Relaxed structures: W(110) on KTaO3(110) (cubic perovskite structure)

The metal film is strained to fit the substrate, and the learned potential PET-MAD placed it. DFT then relaxed the substrate's upper half and the film's two nearest planes, with the rest of the film rigid.

The substrate's slab alone (6 K, 18 O and 6 Ta atoms), relaxed in r2SCAN+rVV10:
30
Lattice="-5.6299 0 0 0 -7.9619 0 0 0 27.3495" pbc="T T F"
O -1.664 -5.971 5.5
O -1.664 -1.99 5.5
K -0.127 -3.981 6.348
K -0.127 0 6.348
O -3.111 -3.981 6.815
O -3.111 0 6.815
Ta -2.76 -5.972 6.911
Ta -2.76 -1.991 6.911
O -4.484 -5.971 8.116
O -4.484 -1.99 8.116
O -1.571 -5.971 8.311
O -1.571 -1.99 8.311
Ta 0 -5.971 9.638
K -2.815 -3.981 9.638
O 0 -3.981 9.638
Ta 0 -1.991 9.638
K -2.815 0 9.638
O 0 0 9.638
O -1.574 -5.971 10.961
O -1.574 -1.99 10.961
O -4.489 -5.971 11.164
O -4.489 -1.991 11.164
Ta -2.761 -5.971 12.362
Ta -2.761 -1.99 12.362
O -3.111 -3.981 12.457
O -3.111 0 12.457
K -0.128 -3.981 12.93
K -0.128 0.001 12.93
O -1.669 -5.971 13.775
O -1.669 -1.99 13.775

The strained film alone (24 W atoms), relaxed in r2SCAN+rVV10:
24
Lattice="-5.6299 0 0 0 -7.9619 0 0 0 27.3495" pbc="T T F"
W -4.354 -7.135 15.978
W -1.539 -7.135 15.978
W -5.292 -4.481 15.978
W -2.477 -4.481 15.978
W -3.416 -1.827 15.978
W -0.601 -1.827 15.978
W -3.416 -5.808 18.072
W -0.601 -5.808 18.072
W -4.354 -3.154 18.073
W -1.539 -3.154 18.073
W -5.292 -0.5 18.073
W -2.477 -0.5 18.073
W -4.354 -7.135 20.276
W -1.539 -7.135 20.276
W -5.292 -4.481 20.276
W -2.477 -4.481 20.276
W -3.415 -1.827 20.276
W -0.6 -1.827 20.276
W -3.415 -5.808 22.511
W -0.6 -5.808 22.511
W -4.354 -3.154 22.511
W -1.539 -3.154 22.511
W -5.292 -0.5 22.511
W -2.477 -0.5 22.511
